Relaxed structures from a DFT study of ZrBr3 adsorbed on Si-terminated ZrSi2(021) (axes c < a < b)

They can include metastable forms and reference structures, such as a clean host or a free molecule. Learned potentials proposed many of the starting structures, and made any amorphous part.

A slab (Br3Si36Zr19), relaxed in rev-vdW-DF2 with the first 30 atoms held:
58
Lattice="9.9472 0 0 -3.7619 9.2084 0 0 0 27.5" pbc="T T F"
Si 2.498 0.55 6
Si 4.559 3.619 6
Si 6.621 6.689 6
Si 7.399 1.712 6.352
Si -0.487 4.781 6.352
Si 1.575 7.851 6.352
Zr 9.669 0.187 7.045
Zr 1.783 3.256 7.045
Zr 3.845 6.326 7.045
Zr 4.782 1.242 7.301
Zr 6.844 4.311 7.301
Zr -1.041 7.381 7.301
Si -0.833 2.787 7.993
Si 1.229 5.856 7.993
Si 3.291 8.926 7.993
Si 2.007 0.879 8.345
Si 4.068 3.949 8.345
Si 6.13 7.018 8.345
Si 5.917 2.707 9.291
Si -1.969 5.777 9.291
Si 0.093 8.846 9.291
Si 8.756 0.8 9.642
Si 0.871 3.869 9.642
Si 2.932 6.939 9.642
Zr 3.141 2.345 10.335
Zr 5.202 5.414 10.335
Zr -2.683 8.484 10.335
Zr 6.14 0.33 10.591
Zr 8.202 3.4 10.591
Zr 0.316 6.469 10.591
Si 0.51 1.883 11.306
Si 2.573 4.955 11.306
Si 4.628 8.027 11.267
Si -2.455 6.103 11.633
Si 5.402 3.037 11.67
Si -0.406 9.198 11.67
Si 7.246 1.821 12.589
Si -0.602 4.859 12.57
Si 1.416 7.95 12.589
Si 2.24 2.95 13.013
Si 4.336 6.042 12.976
Si -3.592 9.049 12.976
Zr 6.673 4.455 13.601
Zr -1.238 7.485 13.601
Zr 4.57 1.385 13.729
Zr 3.726 8.633 13.872
Zr -0.389 2.484 13.966
Zr 1.677 5.56 13.966
Si 1.857 0.795 14.428
Si 4.09 4.119 14.428
Si 5.956 7.135 14.544
Si 7.014 1.96 14.917
Si -0.898 5.058 14.891
Si 1.2 8.113 14.917
Zr 2.317 2.898 15.944
Br 4.301 1.566 16.892
Br -0.126 2.359 16.888
Br 1.892 5.363 16.888

A slab (Br3Si36Zr19), relaxed in rev-vdW-DF2 with the first 30 atoms held:
58
Lattice="9.9472 0 0 -3.7619 9.2084 0 0 0 27.5" pbc="T T F"
Si 2.498 0.55 6
Si 4.559 3.619 6
Si 6.621 6.689 6
Si 7.399 1.712 6.352
Si -0.487 4.781 6.352
Si 1.575 7.851 6.352
Zr 9.669 0.187 7.045
Zr 1.783 3.256 7.045
Zr 3.845 6.326 7.045
Zr 4.782 1.242 7.301
Zr 6.844 4.311 7.301
Zr -1.041 7.381 7.301
Si -0.833 2.787 7.993
Si 1.229 5.856 7.993
Si 3.291 8.926 7.993
Si 2.007 0.879 8.345
Si 4.068 3.949 8.345
Si 6.13 7.018 8.345
Si 5.917 2.707 9.291
Si -1.969 5.777 9.291
Si 0.093 8.846 9.291
Si 8.756 0.8 9.642
Si 0.871 3.869 9.642
Si 2.932 6.939 9.642
Zr 3.141 2.345 10.335
Zr 5.202 5.414 10.335
Zr -2.683 8.484 10.335
Zr 6.14 0.33 10.591
Zr 8.202 3.4 10.591
Zr 0.316 6.469 10.591
Si 0.51 1.883 11.307
Si 2.573 4.955 11.306
Si 4.628 8.028 11.267
Si -2.455 6.103 11.634
Si 5.402 3.037 11.671
Si -0.407 9.198 11.671
Si 7.246 1.822 12.589
Si -0.603 4.859 12.57
Si 1.415 7.95 12.589
Si 2.24 2.95 13.014
Si 4.335 6.043 12.975
Si -3.593 9.049 12.974
Zr 6.673 4.455 13.601
Zr -1.239 7.485 13.601
Zr 4.57 1.385 13.732
Zr 3.725 8.633 13.87
Zr -0.389 2.485 13.965
Zr 1.676 5.559 13.965
Si 1.855 0.793 14.429
Si 4.09 4.122 14.429
Si 5.955 7.136 14.543
Si 7.016 1.96 14.917
Si -0.899 5.058 14.89
Si 1.201 8.111 14.917
Zr 2.318 2.897 15.943
Br 4.303 1.563 16.895
Br -0.125 2.361 16.888
Br 1.888 5.361 16.887

A slab (Br3Si36Zr19), relaxed in rev-vdW-DF2 with the first 30 atoms held:
58
Lattice="9.9472 0 0 -3.7619 9.2084 0 0 0 27.5" pbc="T T F"
Si 2.498 0.55 6
Si 4.559 3.619 6
Si 6.621 6.689 6
Si 7.399 1.712 6.352
Si -0.487 4.781 6.352
Si 1.575 7.851 6.352
Zr 9.669 0.187 7.045
Zr 1.783 3.256 7.045
Zr 3.845 6.326 7.045
Zr 4.782 1.242 7.301
Zr 6.844 4.311 7.301
Zr -1.041 7.381 7.301
Si -0.833 2.787 7.993
Si 1.229 5.856 7.993
Si 3.291 8.926 7.993
Si 2.007 0.879 8.345
Si 4.068 3.949 8.345
Si 6.13 7.018 8.345
Si 5.917 2.707 9.291
Si -1.969 5.777 9.291
Si 0.093 8.846 9.291
Si 8.756 0.8 9.642
Si 0.871 3.869 9.642
Si 2.932 6.939 9.642
Zr 3.141 2.345 10.335
Zr 5.202 5.414 10.335
Zr -2.683 8.484 10.335
Zr 6.14 0.33 10.591
Zr 8.202 3.4 10.591
Zr 0.316 6.469 10.591
Si 0.511 1.885 11.306
Si 2.566 4.958 11.267
Si 4.634 8.022 11.306
Si 5.431 3.034 11.634
Si -2.468 6.128 11.67
Si -0.421 9.176 11.67
Si 7.283 1.79 12.57
Si -0.646 4.881 12.59
Si 1.422 7.96 12.589
Si 2.274 2.973 12.976
Si 4.293 5.979 12.976
Si -3.584 9.089 13.014
Zr 4.611 1.385 13.601
Zr 6.647 4.416 13.601
Zr -1.254 7.524 13.73
Zr 1.664 5.564 13.871
Zr -0.385 2.49 13.966
Zr 3.735 8.623 13.966
Si 2.028 1.05 14.427
Si 5.98 6.934 14.428
Si 3.894 4.066 14.544
Si 6.987 1.988 14.891
Si -0.861 5.043 14.917
Si 1.191 8.099 14.917
Zr -3.506 9.037 15.944
Br -0.171 2.292 16.891
Br -1.523 7.704 16.892
Br 3.997 8.5 16.888

A slab (Br3Si36Zr19), relaxed in rev-vdW-DF2 with the first 30 atoms held:
58
Lattice="9.9472 0 0 -3.7619 9.2084 0 0 0 27.5" pbc="T T F"
Si 2.498 0.55 6
Si 4.559 3.619 6
Si 6.621 6.689 6
Si 7.399 1.712 6.352
Si -0.487 4.781 6.352
Si 1.575 7.851 6.352
Zr 9.669 0.187 7.045
Zr 1.783 3.256 7.045
Zr 3.845 6.326 7.045
Zr 4.782 1.242 7.301
Zr 6.844 4.311 7.301
Zr -1.041 7.381 7.301
Si -0.833 2.787 7.993
Si 1.229 5.856 7.993
Si 3.291 8.926 7.993
Si 2.007 0.879 8.345
Si 4.068 3.949 8.345
Si 6.13 7.018 8.345
Si 5.917 2.707 9.291
Si -1.969 5.777 9.291
Si 0.093 8.846 9.291
Si 8.756 0.8 9.642
Si 0.871 3.869 9.642
Si 2.932 6.939 9.642
Zr 3.141 2.345 10.335
Zr 5.202 5.414 10.335
Zr -2.683 8.484 10.335
Zr 6.14 0.33 10.591
Zr 8.202 3.4 10.591
Zr 0.316 6.469 10.591
Si 0.504 1.889 11.267
Si 2.572 4.953 11.306
Si 4.635 8.024 11.306
Si -0.393 9.172 11.633
Si 5.417 3.059 11.671
Si -2.483 6.106 11.671
Si 7.24 1.811 12.589
Si -0.639 4.891 12.589
Si 1.46 7.928 12.57
Si 2.231 2.909 12.976
Si 4.302 6.019 13.014
Si -3.549 9.112 12.976
Zr 4.585 1.346 13.601
Zr -1.212 7.524 13.601
Zr 6.632 4.454 13.73
Zr -0.397 2.494 13.872
Zr 1.673 5.553 13.966
Zr 3.739 8.629 13.966
Si 3.919 3.864 14.427
Si 6.152 7.188 14.427
Si 1.833 0.996 14.544
Si 7.023 1.974 14.917
Si -0.871 5.03 14.917
Si 1.164 8.127 14.891
Zr 4.379 5.967 15.944
Br 6.364 4.634 16.889
Br 1.936 5.428 16.889
Br 3.954 8.432 16.889

A slab (Br3Si36Zr19), relaxed in rev-vdW-DF2 with the first 30 atoms held:
58
Lattice="9.9472 0 0 -3.7619 9.2084 0 0 0 27.5" pbc="T T F"
Si 2.498 0.55 6
Si 4.559 3.619 6
Si 6.621 6.689 6
Si 7.399 1.712 6.352
Si -0.487 4.781 6.352
Si 1.575 7.851 6.352
Zr 9.669 0.187 7.045
Zr 1.783 3.256 7.045
Zr 3.845 6.326 7.045
Zr 4.782 1.242 7.301
Zr 6.844 4.311 7.301
Zr -1.041 7.381 7.301
Si -0.833 2.787 7.993
Si 1.229 5.856 7.993
Si 3.291 8.926 7.993
Si 2.007 0.879 8.345
Si 4.068 3.949 8.345
Si 6.13 7.018 8.345
Si 5.917 2.707 9.291
Si -1.969 5.777 9.291
Si 0.093 8.846 9.291
Si 8.756 0.8 9.642
Si 0.871 3.869 9.642
Si 2.932 6.939 9.642
Zr 3.141 2.345 10.335
Zr 5.202 5.414 10.335
Zr -2.683 8.484 10.335
Zr 6.14 0.33 10.591
Zr 8.202 3.4 10.591
Zr 0.316 6.469 10.591
Si 0.525 1.895 11.27
Si 2.567 4.933 11.266
Si 4.625 8.03 11.282
Si -2.478 6.117 11.64
Si 3.352 0.006 11.675
Si 5.386 3.031 11.667
Si 7.222 1.819 12.63
Si -0.66 4.895 12.584
Si 1.429 7.969 12.612
Si 4.262 6.028 12.919
Si -3.588 9.123 12.941
Si 2.284 2.916 13.074
Zr 6.598 4.483 13.599
Zr -1.295 7.535 13.605
Zr 4.556 1.399 13.747
Zr -0.376 2.499 13.839
Zr 1.669 5.53 13.833
Zr 3.757 8.62 13.935
Si 6.022 7.082 14.282
Si 1.753 0.921 14.529
Si 3.943 4.183 14.509
Si -0.872 5.033 14.926
Si 7.052 2.094 14.981
Si 1.082 7.995 14.961
Br 3.936 1.939 16.64
Zr 5.963 0.271 16.746
Br 4.629 8.463 16.7
Br 1.584 8.529 19.003
